Relaxed structures: HgSiF6

In HgSiF6, every Hg atom was replaced by Mg, Zn or Cd. Each began in the structure of HgSiF6, and the atoms and the lattice relaxed within its symmetry.

HgSiF6 (R-3), relaxed in r2SCAN+D4+SOC (our DFT code):
{"group": "R-3", "cell": {"a": 4.963, "c": 13.739}, "sites": [["F", "18f", 0.0274, 0.2915, 0.429], ["Hg", "3a", 0, 0, 0], ["Si", "3b", 0, 0, 0.5]]}

HgSiF6 (R-3), relaxed in HSE03 (our DFT code):
{"group": "R-3", "cell": {"a": 5.215, "c": 13.803}, "sites": [["F", "18f", 0.0115, 0.7407, 0.5707], ["Hg", "3a", 0, 0, 0], ["Si", "3b", 0, 0, 0.5]]}

HgSiF6 (R-3), relaxed in HSE06 (VASP):
{"group": "R-3", "cell": {"a": 5.185, "c": 13.843}, "sites": [["F", "18f", 0.0061, 0.2702, 0.5706], ["Hg", "3a", 0, 0, 0], ["Si", "3b", 0, 0, 0.5]]}

MgSiF6 (R-3), relaxed in PBEsol (our DFT code):
{"group": "R-3", "cell": {"a": 5.033, "c": 12.741}, "sites": [["F", "18f", 0.0283, 0.592, 0.2435], ["Mg", "3a", 0, 0, 0], ["Si", "3b", 0, 0, 0.5]]}

MgSiF6 (R-3), relaxed in r2SCAN+D4+SOC (our DFT code):
{"group": "R-3", "cell": {"a": 4.887, "c": 12.715}, "sites": [["F", "18f", 0.0289, 0.6148, 0.2434], ["Mg", "3a", 0, 0, 0], ["Si", "3b", 0, 0, 0.5]]}

MgSiF6 (R-3), relaxed in HSE03 (our DFT code):
{"group": "R-3", "cell": {"a": 5.094, "c": 12.709}, "sites": [["F", "18f", 0.0282, 0.5722, 0.2433], ["Mg", "3a", 0, 0, 0], ["Si", "3b", 0, 0, 0.5]]}

MgSiF6 (R-3), relaxed in HSE06 (VASP):
{"group": "R-3", "cell": {"a": 5.083, "c": 12.689}, "sites": [["F", "18f", 0.0277, 0.5742, 0.2435], ["Mg", "3a", 0, 0, 0], ["Si", "3b", 0, 0, 0.5]]}

MgSiF6 (R-3), relaxed in AM05 (SIESTA):
{"group": "R-3", "cell": {"a": 5.037, "c": 12.85}, "sites": [["F", "18f", 0.0289, 0.4273, 0.2434], ["Mg", "3a", 0, 0, 0], ["Si", "3b", 0, 0, 0.5]]}

ZnSiF6 (R-3), relaxed in r2SCAN (our DFT code):
{"group": "R-3", "cell": {"a": 4.871, "c": 12.891}, "sites": [["F", "18f", 0.0336, 0.7345, 0.5758], ["Si", "3b", 0, 0, 0.5], ["Zn", "3a", 0, 0, 0]]}

ZnSiF6 (R-3), relaxed in PBEsol (our DFT code):
{"group": "R-3", "cell": {"a": 4.936, "c": 12.88}, "sites": [["F", "18f", 0.0335, 0.6256, 0.2427], ["Si", "3b", 0, 0, 0.5], ["Zn", "3a", 0, 0, 0]]}

ZnSiF6 (R-3), relaxed in r2SCAN+D4+SOC (our DFT code):
{"group": "R-3", "cell": {"a": 4.823, "c": 12.891}, "sites": [["F", "18f", 0.0269, 0.2989, 0.5758], ["Si", "3b", 0, 0, 0.5], ["Zn", "3a", 0, 0, 0]]}

ZnSiF6 (R-3), relaxed in HSE03 (our DFT code):
{"group": "R-3", "cell": {"a": 5.034, "c": 12.885}, "sites": [["F", "18f", 0.0342, 0.6072, 0.2423], ["Si", "3b", 0, 0, 0.5], ["Zn", "3a", 0, 0, 0]]}

ZnSiF6 (R-3), relaxed in HSE06 (VASP):
{"group": "R-3", "cell": {"a": 5.032, "c": 12.899}, "sites": [["F", "18f", 0.0344, 0.4249, 0.2423], ["Si", "3b", 0, 0, 0.5], ["Zn", "3a", 0, 0, 0]]}

ZnSiF6 (R-3), relaxed in AM05 (SIESTA):
{"group": "R-3", "cell": {"a": 4.803, "c": 12.993}, "sites": [["F", "18f", 0.0117, 0.7137, 0.5762], ["Si", "3b", 0, 0, 0.5], ["Zn", "3a", 0, 0, 0]]}

CdSiF6 (R-3), relaxed in PBEsol (our DFT code):
{"group": "R-3", "cell": {"a": 5.092, "c": 13.57}, "sites": [["Cd", "3a", 0, 0, 0], ["F", "18f", 0.0128, 0.7336, 0.5722], ["Si", "3b", 0, 0, 0.5]]}

CdSiF6 (R-3), relaxed in r2SCAN+D4+SOC (our DFT code):
{"group": "R-3", "cell": {"a": 4.943, "c": 13.617}, "sites": [["Cd", "3a", 0, 0, 0], ["F", "18f", 0.007, 0.7242, 0.4282], ["Si", "3b", 0, 0, 0.5]]}

CdSiF6 (R-3), relaxed in HSE03 (our DFT code):
{"group": "R-3", "cell": {"a": 5.234, "c": 13.58}, "sites": [["Cd", "3a", 0, 0, 0], ["F", "18f", 0.0359, 0.2801, 0.5718], ["Si", "3b", 0, 0, 0.5]]}

CdSiF6 (R-3), relaxed in HSE06 (VASP):
{"group": "R-3", "cell": {"a": 5.196, "c": 13.636}, "sites": [["Cd", "3a", 0, 0, 0], ["F", "18f", 0.0284, 0.2793, 0.5717], ["Si", "3b", 0, 0, 0.5]]}

CdSiF6 (R-3), relaxed in AM05 (SIESTA):
{"group": "R-3", "cell": {"a": 4.92, "c": 13.69}, "sites": [["Cd", "3a", 0, 0, 0], ["F", "18f", 0.0209, 0.7258, 0.4276], ["Si", "3b", 0, 0, 0.5]]}

CdSiF6 (R-3), held on the lattice of HgSiF6, relaxed in r2SCAN (our DFT code):
{"group": "R-3", "cell": {"a": 5.006, "c": 13.779}, "sites": [["Cd", "3a", 0, 0, 0], ["F", "18f", 0.0055, 0.7268, 0.5711], ["Si", "3b", 0, 0, 0.5]]}

CdSiF6 (R-3), held on the lattice of HgSiF6, relaxed in PBEsol (our DFT code):
{"group": "R-3", "cell": {"a": 5.082, "c": 13.756}, "sites": [["Cd", "3a", 0, 0, 0], ["F", "18f", 0.0163, 0.2812, 0.5715], ["Si", "3b", 0, 0, 0.5]]}

CdSiF6 (R-3), held on the lattice of HgSiF6, relaxed in r2SCAN+D4+SOC (our DFT code):
{"group": "R-3", "cell": {"a": 4.963, "c": 13.739}, "sites": [["Cd", "3a", 0, 0, 0], ["F", "18f", 0.0015, 0.279, 0.4287], ["Si", "3b", 0, 0, 0.5]]}

CdSiF6 (R-3), held on the lattice of HgSiF6, relaxed in HSE03 (our DFT code):
{"group": "R-3", "cell": {"a": 5.218, "c": 13.802}, "sites": [["Cd", "3a", 0, 0, 0], ["F", "18f", 0.0398, 0.2823, 0.5709], ["Si", "3b", 0, 0, 0.5]]}

CdSiF6 (R-3), held on the lattice of HgSiF6, relaxed in HSE06 (VASP):
{"group": "R-3", "cell": {"a": 5.188, "c": 13.838}, "sites": [["Cd", "3a", 0, 0, 0], ["F", "18f", 0.0331, 0.2815, 0.5708], ["Si", "3b", 0, 0, 0.5]]}

CdSiF6 (R-3), held on the lattice of HgSiF6, relaxed in AM05 (SIESTA):
{"group": "R-3", "cell": {"a": 4.968, "c": 13.651}, "sites": [["Cd", "3a", 0, 0, 0], ["F", "18f", 0.0159, 0.7255, 0.4274], ["Si", "3b", 0, 0, 0.5]]}
